Relaxed structures from a DFT study of these cases:
- solid Ti(C14H19)Cl3 (C14H19 has SMILES CC1=C(C)C(C)c2c1c(C)[c-](C)c2C); molecular crystal, 4 formula units per primitive cell
- gaseous Ti(C14H19)Cl3 (C14H19 has SMILES CC1=C(C)C(C)c2c1c(C)[c-](C)c2C); 4 formula units per primitive cell

They can include metastable forms, forms that only their symmetry keeps from distorting, and reference structures, such as a clean host or a free molecule. Many lattices were held, and may come from another functional.

The crystal (Ti(C14H19)Cl3), relaxed in rev-vdW-DF2 with the lattice free:
{"group": "P2_12_12_1", "cell": {"a": 7.429, "b": 12.317, "c": 16.641}, "sites": [["C", "4a", 0.0132, 0.1009, 0.9724], ["C", "4a", 0.0196, 0.1865, 0.9135], ["C", "4a", 0.0561, 0.798, 0.5756], ["C", "4a", 0.0763, 0.6045, 0.4474], ["C", "4a", 0.1091, 0.012, 0.9394], ["C", "4a", 0.1199, 0.1492, 0.8443], ["C", "4a", 0.15, 0.0549, 0.2457], ["C", "4a", 0.1617, 0.2153, 0.7712], ["C", "4a", 0.1617, 0.2467, 0.375], ["C", "4a", 0.1754, 0.041, 0.862], ["C", "4a", 0.1776, 0.9013, 0.9617], ["C", "4a", 0.1867, 0.0927, 0.5317], ["C", "4a", 0.2316, 0.0529, 0.3274], ["C", "4a", 0.2337, 0.1345, 0.3833], ["Cl", "4a", 0.1162, 0.3512, 0.1344], ["Cl", "4a", 0.1279, 0.5149, 0.7797], ["Cl", "4a", 0.2458, 0.3846, 0.5946], ["H", "4a", 0.0253, 0.1169, 0.1], ["H", "4a", 0.0394, 0.3496, 0.9579], ["H", "4a", 0.0433, 0.9929, 0.2402], ["H", "4a", 0.0447, 0.2626, 0.7503], ["H", "4a", 0.0521, 0.2616, 0.4185], ["H", "4a", 0.0681, 0.8447, 0.9781], ["H", "4a", 0.0757, 0.0368, 0.5169], ["H", "4a", 0.0824, 0.8374, 0.6337], ["H", "4a", 0.0903, 0.1344, 0.232], ["H", "4a", 0.1091, 0.2635, 0.3145], ["H", "4a", 0.1298, 0.1733, 0.5445], ["H", "4a", 0.1472, 0.528, 0.4339], ["H", "4a", 0.1721, 0.6722, 0.4428], ["H", "4a", 0.1823, 0.7967, 0.5409], ["H", "4a", 0.2069, 0.1638, 0.7212], ["H", "4a", 0.2303, 0.7256, 0.2844], ["H", "4a", 0.232, 0.6931, 0.8882], ["H", "4a", 0.2462, 0.9363, 0.0867], ["H", "4a", 0.2475, 0.9633, 0.6996], ["Ti", "4a", 0.1394, 0.5411, 0.6455]]}

A free molecule (14 C, 3 Cl, 19 H and 1 Ti atoms), relaxed in rev-vdW-DF2:
37
pbc="F F F"
H -2.337 -1.56 -3.316
H -2.36 -2.854 -2.094
H -1.001 -2.73 -3.219
H -2.366 0.562 -3.2
H -1.168 1.823 -2.826
H -2.575 1.602 -1.769
H 1.728 -1.889 -1.804
H 0.824 -3.428 -1.83
H 1.786 -2.99 -0.4
H 0.869 3.479 -0.667
H -0.019 3.711 0.854
H -0.895 3.228 -0.612
H 2.159 1.504 3.189
H 1.451 2.963 2.471
H 2.913 2.244 1.756
H 1.43 -2.184 2.246
H 1.894 -0.79 3.25
H 2.933 -1.293 1.899
H -0.657 -2.604 0.022
Cl -0.666 1.067 3.881
Cl -2.796 1.738 1.175
Cl -2.001 -1.607 2.074
C -1 -1.26 -1.644
C -1.06 0.101 -1.542
C -1.71 -2.132 -2.62
C -1.833 1.063 -2.382
C 1.137 -2.588 -1.192
C 0.038 3.09 -0.052
C 1.947 2.01 2.238
C 1.884 -1.183 2.223
C -0.087 -1.877 -0.585
C -0.214 0.501 -0.415
C 0.27 1.649 0.277
C 0.31 -0.664 0.209
C 1.121 1.158 1.33
C 1.137 -0.279 1.294
Ti -1.088 0.418 1.779
